Relaxed surfaces of CaMnP2O7 (P-1)

Miller indices refer to the conventional cell with roughly a = 6.6 Å, b = 6.6 Å, c = 6.6 Å, alpha = 65.9°, beta = 83.5°, gamma = 87.3°. A slab's termination, or an adsorbate's site, needn't be the most stable one. Unless it was free, the lattice is the bulk crystal's, which may come from another functional.

A (010) slab (8 Ca, 8 Mn, 56 O and 16 P atoms), relaxed in r2SCAN+U:
88
Lattice="8.7289 0 0 0.0888 9.8402 0 0 0 25.469" pbc="T T F"
O 2.259 3.401 7.427
O 6.668 8.321 7.427
O 4.417 1.021 7.642
O 8.447 2.842 7.632
O 0.097 5.941 7.642
O 4.127 7.762 7.632
O 5.386 3.388 8.036
O 1.066 8.308 8.036
Mn 7.28 4.571 8.129
Mn 2.959 9.491 8.13
Ca 7.974 0.12 8.232
P 1.147 2.715 8.155
Ca 3.654 5.04 8.232
P 5.556 7.635 8.154
O 1.371 1.211 8.457
O 5.78 6.131 8.457
P 5.102 1.981 8.562
P 0.782 6.901 8.562
O 6.33 1.393 9.264
O 2.01 6.313 9.264
O 1.167 3.497 9.593
O 5.576 8.417 9.593
O 4.01 2.187 9.761
O 8.419 7.107 9.761
O 7.595 4.344 10.249
O 3.275 9.264 10.249
O 3.882 4.5 10.721
O 8.29 9.42 10.721
P 0.111 3.628 10.788
P 4.52 8.548 10.788
P 3.966 3.011 11.103
P 8.375 7.931 11.103
O 8.523 2.209 11.227
O 4.203 7.129 11.227
Mn 6.665 1.119 11.36
Mn 2.345 6.039 11.36
Ca 1.594 0.474 11.628
Ca 6.003 5.394 11.628
O 2.772 2.484 11.844
O 0.839 4.473 11.83
O 7.181 7.404 11.844
O 5.247 9.393 11.83
O 5.292 2.819 11.866
O 0.972 7.74 11.866
O 6.829 0.97 13.603
O 0.62 1.305 13.625
O 6.963 4.236 13.639
O 2.509 5.89 13.603
O 5.029 6.225 13.625
O 2.642 9.156 13.639
Ca 1.798 3.315 13.841
Ca 6.207 8.235 13.841
Mn 5.456 2.67 14.109
Mn 1.136 7.59 14.109
O 3.598 1.58 14.242
O 8.007 6.5 14.242
P 8.155 0.778 14.366
P 3.835 5.698 14.366
P 3.282 0.161 14.681
O 3.92 4.209 14.748
P 7.69 5.082 14.681
O 8.328 9.13 14.748
O 0.206 4.365 15.22
O 4.615 9.285 15.22
O 8.111 1.602 15.708
O 3.791 6.522 15.708
O 2.225 0.292 15.876
O 6.634 5.212 15.876
O 5.791 2.396 16.205
O 1.471 7.316 16.205
P 7.019 1.808 16.907
P 2.699 6.728 16.907
O 2.021 2.578 17.012
O 6.43 7.498 17.012
Ca 4.148 3.669 17.237
Ca 8.557 8.589 17.237
P 2.245 1.074 17.314
Mn 0.522 4.138 17.339
P 6.654 5.994 17.315
Mn 4.93 9.058 17.34
O 6.736 0.401 17.433
O 2.415 5.321 17.433
O 3.674 0.947 17.837
O 7.705 2.768 17.827
O 8.083 5.867 17.837
O 3.385 7.688 17.827
O 1.133 0.388 18.042
O 5.542 5.308 18.042

A (110) slab (12 Ca, 12 Mn, 84 O and 24 P atoms), relaxed in r2SCAN+U:
132
Lattice="10.0479 0 0 3.8957 11.6932 0 0 0 28.2257" pbc="T T F"
O 1.219 1.157 7.423
O 8.191 7.004 7.424
O 9.72 3.239 7.606
O 6.644 9.086 7.606
Mn 8.847 5.108 7.968
Mn 5.771 10.955 7.969
P 10.79 2.357 8.225
P 7.714 8.204 8.225
O 1.974 3.402 8.386
O 8.945 9.248 8.386
O 4.372 2.538 8.537
O 11.344 8.384 8.537
O 7.122 4.561 9.024
O 4.046 10.409 9.025
O 3.721 4.965 9.119
O 10.693 10.811 9.12
P 3.378 3.475 9.154
P 10.35 9.321 9.154
O 10.401 1.882 9.643
O 7.325 7.73 9.643
Ca 5.156 0.762 9.696
O 10.032 5.511 9.726
Ca 12.127 6.609 9.697
O 6.957 11.358 9.727
O 7.06 2.11 9.895
O 3.983 7.957 9.896
Ca 8.641 0.344 10.154
P 7.171 3.587 10.199
Ca 5.565 6.191 10.154
P 4.095 9.434 10.2
O 3.076 3.021 10.61
O 10.048 8.867 10.61
O 8.637 3.706 10.833
O 5.562 9.552 10.833
P 9.559 5.005 11.097
P 6.484 10.851 11.098
O 6.177 4.119 11.242
O 13.149 9.966 11.243
Mn 1.281 2.304 11.504
Mn 8.253 8.15 11.504
O 1.69 0.157 11.797
O 8.662 6.003 11.797
O 10.711 4.448 11.916
O 3.882 5.623 11.866
O 7.635 10.295 11.916
O 10.853 11.47 11.866
O 4.996 1.361 12.037
O 11.968 7.208 12.037
Mn 4.358 3.489 12.25
Mn 11.329 9.335 12.251
O 9.52 1.418 12.524
O 6.444 7.265 12.524
P 6.161 0.709 12.761
P 3.085 6.556 12.761
O 7.114 1.967 13.09
O 4.038 7.813 13.091
O 2.449 2.863 13.365
O 9.421 8.709 13.365
P 8.621 2.065 13.581
P 5.545 7.912 13.581
O 8.837 3.537 13.787
Ca 7.315 5.327 13.791
O 5.761 9.384 13.787
Ca 4.239 11.174 13.79
O 5.81 0.083 14.103
O 5.379 4.001 14.122
O 2.734 5.93 14.104
O 12.351 9.848 14.122
O 2.352 0.547 14.438
Ca 10.846 4.604 14.434
O 9.324 6.394 14.439
Ca 7.77 10.45 14.436
P 2.568 2.019 14.644
P 9.54 7.866 14.645
O 8.74 1.222 14.861
O 5.664 7.068 14.861
O 4.075 2.118 15.135
O 11.047 7.964 15.135
P 5.028 3.375 15.465
P 12 9.222 15.465
O 1.669 2.666 15.702
O 8.641 8.513 15.702
Mn 6.832 0.596 15.975
Mn 3.756 6.442 15.975
O 6.193 2.723 16.189
O 3.117 8.57 16.189
O 7.45 5.483 16.31
O 4.374 11.329 16.31
O 9.499 3.928 16.429
O 4.231 4.308 16.359
O 6.423 9.774 16.429
O 11.203 10.154 16.36
Mn 9.908 1.781 16.722
Mn 6.832 7.627 16.722
O 1.936 5.812 16.984
O 8.907 11.659 16.983
P 8.602 4.926 17.128
P 5.525 10.773 17.128
O 2.551 0.379 17.393
O 9.524 6.225 17.393
O 8.113 1.064 17.616
O 5.037 6.91 17.616
P 4.018 0.497 18.026
P 10.99 6.344 18.027
Ca 2.548 3.74 18.072
Ca 9.52 9.587 18.072
O 4.13 1.974 18.33
O 11.101 7.821 18.331
Ca 6.034 3.322 18.529
O 8.129 4.42 18.499
Ca 13.005 9.169 18.529
O 5.052 10.267 18.499
O 0.788 2.201 18.583
O 7.76 8.049 18.583
P 7.811 0.61 19.071
O 4.392 4.966 19.106
P 4.735 6.456 19.072
O 11.364 10.813 19.106
O 11.039 5.37 19.201
O 7.963 11.216 19.2
O 6.817 1.547 19.689
O 3.741 7.393 19.689
O 9.216 0.683 19.839
O 6.139 6.529 19.84
P 10.447 1.727 20.001
P 7.371 7.574 20.001
Mn 9.314 4.823 20.257
Mn 6.238 10.669 20.257
O 1.469 0.845 20.619
O 8.441 6.692 20.62
O 9.97 2.927 20.802
O 6.894 8.774 20.802

A (100) slab (8 Ca, 8 Mn, 56 O and 16 P atoms), relaxed in r2SCAN+U:
88
Lattice="6.6439 0 0 -1.2563 12.0646 0 0 0 28.2797" pbc="T T F"
O 4.781 5.482 7.68
O 0.831 11.514 7.68
O 3.154 3.468 7.873
O -0.796 9.501 7.873
P 3.806 4.675 8.484
P -0.145 10.708 8.484
Ca 2.993 1.316 8.688
Ca 5.687 7.348 8.688
O 2.706 5.828 8.856
O 5.4 11.861 8.856
O 0.329 5.324 9.471
O 3.023 11.357 9.471
O 5.194 1.572 9.71
O 1.243 7.604 9.709
P 5.505 0.081 9.895
O 4.379 4.301 9.882
P 1.555 6.113 9.895
O 0.429 10.333 9.882
Mn -0.348 3.41 10.007
Mn 2.346 9.442 10.007
O 1.55 2.386 10.342
O 4.244 8.418 10.343
O 2.023 5.763 11.308
O 4.717 11.795 11.308
O 2.66 0.618 11.732
P 2.039 2.005 11.746
O 5.353 6.65 11.731
P 4.732 8.037 11.745
Mn 3.924 4.867 11.836
Mn -0.027 10.9 11.835
O 6.021 3.912 12.122
O 2.071 9.944 12.121
O 2.845 3.07 12.448
O 5.539 9.102 12.448
O 0.697 1.825 12.647
O 3.391 7.858 12.647
P -0.294 2.914 13.246
P 2.4 8.946 13.246
Ca 0.625 5.923 13.273
Ca 3.319 11.956 13.273
O 5.165 2.117 13.719
O 1.215 8.15 13.719
O 3.534 5.178 13.949
O -0.416 11.21 13.949
O 0.431 3.709 14.33
O 3.125 9.741 14.33
O 2.751 0.737 14.561
O 5.444 6.769 14.561
Ca 3.34 2.963 15.007
P 4.259 5.973 15.033
Ca -0.61 8.996 15.007
P 0.309 12.005 15.033
O 0.575 1.029 15.633
O 3.268 7.062 15.633
O 1.12 5.817 15.831
O 3.814 11.849 15.831
O 4.588 4.975 16.158
O 0.638 11.007 16.158
Mn 0.042 4.02 16.444
Mn 2.735 10.052 16.444
P 5.877 0.85 16.534
O 5.256 2.237 16.548
P 1.927 6.882 16.534
O 1.306 8.269 16.548
O 1.942 3.124 16.972
O 4.636 9.156 16.972
O 6.365 0.469 17.937
O 2.415 6.501 17.937
Mn 4.313 5.477 18.273
Mn 0.363 11.509 18.273
P 2.41 2.774 18.385
O -0.414 4.586 18.398
P 5.104 8.806 18.384
O 2.28 10.618 18.398
O 2.722 1.282 18.57
O 5.416 7.315 18.57
O 3.636 3.562 18.809
O -0.314 9.595 18.809
O 1.259 3.058 19.423
O 3.953 9.091 19.423
Ca 4.922 1.539 19.591
Ca 0.972 7.571 19.591
P 0.16 4.211 19.796
P 2.853 10.244 19.795
O 0.811 5.419 20.406
O 3.505 11.451 20.406
O 5.828 3.405 20.6
O 1.878 9.437 20.6

A (012) slab (16 Ca, 16 Mn, 112 O and 32 P atoms), relaxed in r2SCAN+U:
176
Lattice="13.0951 0 0 6.4043 12.1902 0 0 0 28.8702" pbc="T T F"
O 7.534 8.211 7.397
O 14.081 8.21 7.398
O 8.245 5.976 8.364
O 14.793 5.976 8.364
P 7.7 7.474 8.649
P 14.247 7.474 8.649
O 5.391 1.591 8.672
O 11.938 1.592 8.672
O 2.152 3.534 8.668
O 8.699 3.534 8.668
Ca 1.159 1.476 8.884
Ca 7.706 1.476 8.884
O 3.17 0.326 9.131
O 9.717 0.327 9.13
O 6.942 10.952 9.246
O 13.49 10.952 9.247
P 8.852 4.862 9.364
P 15.4 4.862 9.364
O 11.129 9.83 9.364
O 17.676 9.829 9.364
Mn 8.998 10.348 9.516
Mn 15.545 10.348 9.517
O 3.767 5.318 9.63
O 10.313 5.318 9.629
O 6.45 7.299 9.561
O 12.998 7.298 9.562
O 8.799 8.109 9.613
O 15.346 8.109 9.613
P 4.431 1.019 9.686
P 10.978 1.019 9.686
Mn 4.353 7.556 9.7
Mn 10.901 7.556 9.701
P 5.698 10.623 10.071
P 12.246 10.623 10.072
O 11.602 12.035 10.491
O 18.149 12.035 10.491
Ca 5.526 4.066 10.593
Ca 12.073 4.066 10.592
O 8.003 4.931 10.639
O 14.552 4.931 10.639
O 4.102 2.039 10.783
O 10.65 2.039 10.782
O 7 2.267 10.914
O 13.548 2.267 10.914
O 6.029 9.999 11.415
O 12.577 9.999 11.415
O 8.826 10.115 11.632
O 15.373 10.115 11.633
O 1.518 0.232 11.733
O 8.065 0.232 11.733
O 4.792 7.499 11.75
Ca 7.273 8.014 11.704
Ca 13.821 8.015 11.705
O 11.339 7.499 11.75
P 7.379 1.597 12.211
P 13.926 1.597 12.21
O 9.08 6.762 12.598
O 15.628 6.762 12.598
P 8.678 11.268 12.609
P 15.226 11.267 12.609
Mn 8.525 4.636 12.728
Mn 15.072 4.636 12.727
O 6.393 4.944 12.667
O 12.94 4.943 12.666
O 4.128 4.052 12.788
O 10.675 4.051 12.788
Mn 4.021 1.784 12.951
Mn 10.569 1.784 12.95
O 1.881 2.38 13.004
O 8.428 2.38 13.004
P 3.887 7.355 12.965
P 10.434 7.354 12.965
O 10.025 11.862 13.009
O 16.572 11.861 13.009
O 6.192 1.309 13.124
O 12.74 1.31 13.123
P 5.196 4.82 13.602
P 11.743 4.819 13.601
Ca 11.889 10.528 13.587
Ca 18.437 10.528 13.586
O 7.776 11.021 13.793
O 14.324 11.021 13.794
O 4.616 6.261 13.907
O 11.164 6.261 13.907
O 6.657 8.573 13.916
O 10.35 8.562 13.873
O 13.204 8.573 13.917
O 16.898 8.563 13.872
O 5.507 4.252 14.954
O 8.36 4.262 14.998
O 12.055 4.251 14.953
O 14.909 4.263 14.998
O 7.548 6.564 14.963
O 14.095 6.564 14.964
O 4.388 1.804 15.077
O 10.935 1.804 15.077
Ca 6.822 2.297 15.284
Ca 13.37 2.297 15.284
P 6.968 8.005 15.268
P 13.515 8.006 15.269
O 12.519 11.515 15.747
O 19.066 11.516 15.747
O 2.139 0.963 15.861
O 8.686 0.964 15.862
P 8.277 5.47 15.906
P 14.825 5.471 15.905
O 10.282 10.445 15.866
O 16.83 10.445 15.866
Mn 8.142 11.041 15.92
Mn 14.69 11.041 15.92
Mn 10.186 8.189 16.143
Mn 16.734 8.189 16.143
O 8.036 8.773 16.083
O 14.584 8.774 16.082
O 5.771 7.881 16.203
O 12.318 7.882 16.204
P 3.485 1.557 16.261
P 10.033 1.558 16.261
O 9.631 6.063 16.272
O 16.179 6.063 16.272
P 11.332 11.228 16.66
P 17.88 11.228 16.66
O 4.241 0.403 17.137
O 10.789 0.403 17.137
O 7.372 5.326 17.12
O 13.92 5.326 17.12
O 3.337 2.71 17.238
O 9.885 2.71 17.237
Ca 4.89 4.811 17.166
Ca 11.438 4.81 17.166
O 6.134 2.826 17.455
O 12.682 2.826 17.455
O 11.71 10.557 17.956
O 18.259 10.558 17.956
O 8.061 10.786 18.088
O 14.609 10.786 18.088
O 4.16 7.894 18.231
O 10.707 7.894 18.231
Ca 6.638 8.759 18.277
Ca 13.185 8.759 18.278
O 0.562 0.79 18.379
O 7.109 0.79 18.379
P 6.465 2.202 18.799
P 13.013 2.202 18.799
Mn 7.81 5.269 19.17
Mn 14.358 5.269 19.17
O 8.397 7.507 19.241
O 14.945 7.507 19.241
P 7.733 11.806 19.184
P 14.28 11.806 19.185
O 3.365 4.716 19.257
O 9.913 4.716 19.257
O 5.713 5.526 19.309
O 12.261 5.527 19.309
Mn 3.166 2.477 19.354
Mn 9.713 2.477 19.353
O 7.583 2.996 19.506
O 14.13 2.995 19.506
P 9.858 7.963 19.506
P 16.407 7.963 19.506
O 5.222 1.873 19.624
O 11.769 1.873 19.624
O 2.589 0.308 19.739
O 9.137 0.308 19.74
Ca 11.004 11.349 19.987
Ca 17.552 11.349 19.987
P 4.464 5.351 20.222
P 11.012 5.351 20.221
O 10.011 9.291 20.202
O 16.56 9.291 20.202
O 6.773 11.234 20.198
O 13.32 11.233 20.198
O 3.919 6.849 20.506
O 10.466 6.849 20.506
O 4.629 4.614 21.473
O 11.178 4.615 21.473

A (112) slab (16 Ca, 16 Mn, 112 O and 32 P atoms), relaxed in r2SCAN+U:
176
Lattice="9.4215 0 0 -2.4338 18.0342 0 0 0 27.8579" pbc="T T F"
O 1.572 3.062 7.69
O 0.355 12.079 7.69
O 2.997 7.829 7.866
O 1.78 16.847 7.866
O 2.28 5.351 8.393
O 1.063 14.368 8.392
P 2.303 3.771 8.786
O 8.478 4.552 8.828
P 1.086 12.788 8.786
O 7.26 13.569 8.827
P 3.007 6.697 8.856
P 1.79 15.714 8.856
O 1.558 0.434 8.993
Ca -0.186 2.4 8.98
O 3.758 3.316 8.999
O 0.342 9.451 8.993
Ca -1.403 11.417 8.98
O 2.541 12.333 8.999
O 4.474 6.224 9.067
O -0.517 7.034 9.053
O 3.257 15.241 9.067
O -1.735 16.051 9.053
O 8.585 0.003 9.279
O 7.368 9.02 9.279
Ca 3.783 0.605 9.381
Mn 5.842 7.678 9.434
Ca 2.566 9.622 9.381
Mn 4.625 16.696 9.434
P -0.635 8.524 9.662
P -1.852 17.541 9.662
P 8.368 5.689 9.778
P 7.151 14.706 9.778
Mn 5.215 4.475 9.987
Mn 3.997 13.493 9.987
O 1.511 3.561 10.095
O 6.887 6.007 10.144
O 2.341 7.188 10.13
O 0.294 12.579 10.095
O 5.67 15.024 10.144
O 1.124 16.205 10.13
O 6.457 2.884 10.477
O 5.24 11.901 10.477
O 4.63 8.822 10.638
O 3.412 17.839 10.639
O -0.349 5.565 11.123
O -1.566 14.582 11.123
O -0.428 8.414 11.162
O -1.645 17.431 11.163
O 3.294 0.799 11.657
O 8.566 2.277 11.654
O 2.077 9.816 11.657
O 7.349 11.294 11.654
P 7.068 2.626 11.84
P 5.851 11.643 11.84
O 4.834 5.39 11.91
O 3.617 14.407 11.91
Mn 0.709 3.96 12.02
Mn -0.509 12.977 12.02
O 3.786 3.181 12.128
P 5.038 8.827 12.112
O 2.569 12.198 12.128
P 3.821 17.844 12.112
Ca 1.69 7.458 12.212
Ca 0.473 16.475 12.211
O 6.442 8.262 12.318
O 5.225 17.279 12.318
O 6.358 1.357 12.526
O 2.365 5.245 12.471
O 5.141 10.374 12.526
O 1.148 14.262 12.472
P 3.106 1.855 12.711
P 3.758 4.702 12.726
Ca 7.136 6.015 12.694
P 1.889 10.872 12.711
P 2.541 13.719 12.726
Ca 5.919 15.032 12.694
Mn 0.016 0.565 12.791
Mn -1.201 9.582 12.791
O 6.814 3.686 12.884
O 5.598 12.703 12.884
O 1.624 2.184 12.979
O 0.407 11.202 12.979
O 4.015 8.232 13.055
O 2.798 17.249 13.055
O -0.353 4.968 13.656
O -1.57 13.985 13.656
O -0.053 7.999 13.794
O -1.269 17.016 13.794
O 3.744 1.539 14.064
O 2.526 10.556 14.064
O 4.043 4.57 14.202
O 2.826 13.587 14.202
O 9.098 1.306 14.803
O 7.881 10.323 14.803
O 2.066 7.353 14.879
O 0.85 16.37 14.879
O 6.298 5.852 14.974
O 5.081 14.869 14.974
P -0.067 4.836 15.132
P 0.585 7.683 15.147
Mn 3.674 8.973 15.067
P -1.284 13.853 15.132
P -0.632 16.7 15.147
Mn 2.457 17.99 15.067
Ca 5.976 3.523 15.164
Ca 4.759 12.54 15.164
O 6.754 8.181 15.332
O 5.537 17.198 15.332
O 1.325 4.293 15.386
O 0.109 13.31 15.386
O 6.67 1.276 15.54
O 5.453 10.293 15.54
Ca 2.001 2.08 15.646
Ca 0.784 11.097 15.646
P 8.074 0.711 15.746
O -0.095 6.356 15.73
P 6.857 9.728 15.746
O -1.312 15.374 15.73
Mn 2.982 5.577 15.837
Mn 1.765 14.595 15.837
O 8.278 4.148 15.948
O 7.061 13.165 15.948
P 6.045 6.912 16.018
P 4.828 15.929 16.018
O 4.546 7.26 16.203
O 0.397 8.738 16.201
O 3.33 16.278 16.204
O -0.82 17.756 16.201
O 4.119 1.124 16.695
O 4.04 3.973 16.735
O 2.902 10.141 16.695
O 2.823 12.99 16.735
O 8.483 0.716 17.219
O 7.266 9.733 17.219
O 6.655 6.654 17.381
O 5.438 15.671 17.381
O 1.349 2.349 17.728
O 6.225 3.531 17.714
O 0.133 11.367 17.728
O 5.008 12.548 17.714
O 2.179 5.976 17.763
O 0.963 14.993 17.763
Mn 7.897 5.062 17.871
Mn 6.681 14.079 17.871
P 4.744 3.849 18.08
P 3.527 12.866 18.08
P 4.325 1.014 18.196
P 3.108 10.031 18.196
Mn 7.27 1.859 18.424
Mn 6.054 10.876 18.424
Ca -0.092 8.933 18.477
Ca -1.309 17.95 18.477
O 5.744 0.518 18.579
O 4.527 9.535 18.579
O 4.208 2.504 18.805
O 8.638 3.314 18.79
O 2.991 11.521 18.805
O 7.421 12.331 18.79
O 3.349 0.087 18.865
O -0.068 6.221 18.858
Ca 3.876 7.138 18.878
O 2.132 9.104 18.865
O -1.284 15.239 18.859
Ca 2.66 16.155 18.878
P 0.683 2.84 19.002
O 4.635 4.986 19.03
P -0.533 11.858 19.002
O 3.418 14.003 19.031
P 1.387 5.767 19.072
P 0.171 14.784 19.072
O 1.411 4.187 19.465
O 0.194 13.204 19.465
O 0.693 1.708 19.992
O -0.523 10.725 19.992
O 2.118 6.476 20.168
O 0.902 15.493 20.168

A (001) slab (8 Ca, 8 Mn, 56 O and 16 P atoms), relaxed in r2SCAN+U:
88
Lattice="6.6439 0 0 0.6357 13.0797 0 0 0 28.2193" pbc="T T F"
O 4.762 2.598 7.595
O 5.079 9.137 7.595
O 0.116 1.401 8.648
O 0.434 7.941 8.648
P 5.401 2.349 8.886
P 5.719 8.888 8.886
O 2.512 6.496 9.074
O 2.829 13.036 9.074
Ca 4.661 5.761 9.521
Ca 4.978 12.301 9.521
O 5.896 3.646 9.594
O 6.213 10.186 9.594
P 1.017 0.625 9.707
P 1.335 7.165 9.707
O 4.609 1.497 9.905
O 4.927 8.037 9.905
O 0.424 6.119 10.414
O 0.742 12.659 10.415
O 1.4 1.692 10.778
Mn 0.907 3.91 10.756
O 1.718 8.232 10.778
Mn 1.224 10.449 10.756
O 2.971 4.08 11.365
O 3.288 10.62 11.365
Mn 3.432 1.847 11.638
Mn 3.75 8.387 11.638
O 4.199 6.206 11.813
O 4.516 12.745 11.813
O 6.588 4.411 12.536
P 3.377 5.094 12.461
O 6.906 10.951 12.536
P 3.694 11.633 12.461
Ca 0.041 0.322 12.705
O 5.347 2.226 12.659
Ca 0.359 6.861 12.705
O 5.665 8.766 12.659
O 2.228 5.573 13.306
O 2.546 12.113 13.306
O 2.068 1.878 13.414
P 5.688 3.526 13.376
O 2.386 8.418 13.414
P 6.006 10.066 13.377
O 4.294 4.328 13.509
O 4.612 10.868 13.509
O 3.924 0.895 14.711
O 4.242 7.435 14.711
P 2.53 1.697 14.843
O 6.15 3.346 14.805
P 2.848 8.237 14.843
O 6.468 9.885 14.805
O 6.307 6.19 14.913
O 6.625 12.73 14.913
Ca 1.533 4.902 15.514
Ca 1.851 11.442 15.514
O 2.871 2.997 15.56
O 3.189 9.537 15.56
O 1.63 0.812 15.683
O 1.948 7.352 15.683
P 4.842 0.13 15.758
P 5.159 6.67 15.758
O 4.337 5.557 16.406
O 4.655 12.097 16.407
Mn 4.786 3.376 16.582
Mn 5.104 9.916 16.582
O 5.247 1.143 16.855
O 5.565 7.683 16.855
O 0.174 3.531 17.441
O 0.491 10.071 17.442
Mn 0.668 1.314 17.463
Mn 0.985 7.853 17.464
O 1.468 5.645 17.805
O 1.786 12.184 17.805
O 3.609 3.726 18.314
O 3.927 10.266 18.315
P 0.557 4.599 18.512
P 0.875 11.138 18.512
O 2.323 1.578 18.625
O 2.64 8.118 18.625
Ca 3.875 6.002 18.698
Ca 4.193 12.542 18.698
O 6.024 5.267 19.146
O 6.342 11.807 19.146
P 2.817 2.875 19.333
P 3.135 9.414 19.334
O 1.458 3.822 19.572
O 1.776 10.362 19.572
O 3.457 2.626 20.624
O 3.774 9.165 20.624
